Relaxed structures: I4/mcm Co2B(101) on Fd-3m Ge(100)

3 cells of Co2B(101) on 3 of Ge(100), with [1-1-1] along [011]; the film is strained by +3.9% and −3.5% in the plane and −0.3% along its normal. The learned potential PET-MAD placed the film on the substrate, for up to three pairs of terminations. DFT then relaxed up to 6 Å on each side of the interface, with the rest of the substrate held and the rest of the film rigid, and the same atoms of each slab alone.

The strained slab of I4/mcm Co2B(101) alone (21 B and 42 Co atoms), relaxed in r2SCAN+rVV10:
63
Lattice="4.0008 0 0 0 12.0024 0 0 0 24" pbc="T T F"
Co 2.014 0.121 6.977
Co 0.68 4.122 6.977
Co 3.347 8.123 6.977
B 0.018 0.533 7.28
B 2.685 4.534 7.28
B 1.351 8.535 7.28
Co 2.828 2.44 7.386
Co 1.494 6.441 7.386
Co 0.161 10.441 7.386
Co 0.864 1.927 8.505
Co 3.531 5.928 8.505
Co 2.198 9.929 8.505
B 3.721 3.779 8.747
B 2.387 7.78 8.747
B 1.053 11.78 8.747
Co 3.055 0.285 9.099
Co 1.721 4.286 9.099
Co 0.388 8.287 9.099
Co 2.902 2.403 10.117
Co 1.569 6.404 10.117
Co 0.235 10.404 10.117
B 0.889 2.888 10.407
B 3.556 6.889 10.407
B 2.222 10.889 10.407
Co 1.091 0.762 10.64
Co 3.759 4.763 10.64
Co 2.425 8.764 10.64
Co 3.154 0.172 11.739
Co 1.82 4.173 11.739
Co 0.486 8.174 11.739
B 2.02 2.033 12
B 0.686 6.034 12
B 3.354 10.035 12
Co 3.989 2.546 12.261
Co 2.655 6.547 12.261
Co 1.322 10.548 12.261
Co 1.191 0.665 13.34
Co 3.858 4.666 13.34
Co 2.524 8.667 13.34
B 3.16 1.179 13.602
B 1.826 5.179 13.602
B 0.492 9.18 13.602
Co 2.026 3.04 13.863
Co 0.693 7.04 13.863
Co 3.36 11.041 13.863
Co 0.098 2.464 14.942
Co 2.765 6.465 14.942
Co 1.432 10.465 14.942
B 0.298 0.324 15.203
B 2.965 4.325 15.203
B 1.632 8.326 15.203
Co 2.267 0.837 15.464
Co 0.933 4.838 15.464
Co 3.6 8.839 15.464
Co 2.136 2.957 16.544
Co 0.802 6.958 16.544
Co 3.47 10.959 16.544
B 0.104 3.47 16.805
B 2.771 7.471 16.805
B 1.438 11.472 16.805
Co 0.304 1.33 17.066
Co 2.971 5.331 17.066
Co 1.638 9.332 17.066
